Relaxed point defects in TlPd3 (I4/mmm)

Each is one defect in a periodic cell, named by the atoms that it adds and removes. Nearby atoms may have rearranged, and its site needn't be the most stable one. Unless it was free, the lattice is the bulk crystal's, which may come from another functional.

One interstitial B atom (BPd12Tl4), relaxed in r2SCAN with the lattice free:
17
Lattice="4.0151 4.0149 1.0387 4.0765 -4.0767 -0.0003 -11.1587 9.225 -8.6064" pbc="T T T"
Tl -3.544 4.6 -6.238
Pd -5.584 6.636 -6.216
Pd -1.543 6.601 -5.668
Tl -3.574 8.647 -5.718
B -1.772 2.295 -4.156
Pd -1.787 4.357 -3.891
Pd -3.787 6.356 -3.89
Pd 0.181 6.325 -3.382
Pd -1.818 8.325 -3.382
Tl 0 -0.01 -2.074
Pd -2.037 2.03 -2.095
Pd 2.014 2.004 -1.604
Tl -0.032 4.035 -1.554
Pd 3.807 -2.317 0.148
Pd 1.769 -0.279 0.148
Pd 5.815 -0.31 0.667
Pd 3.776 1.728 0.667
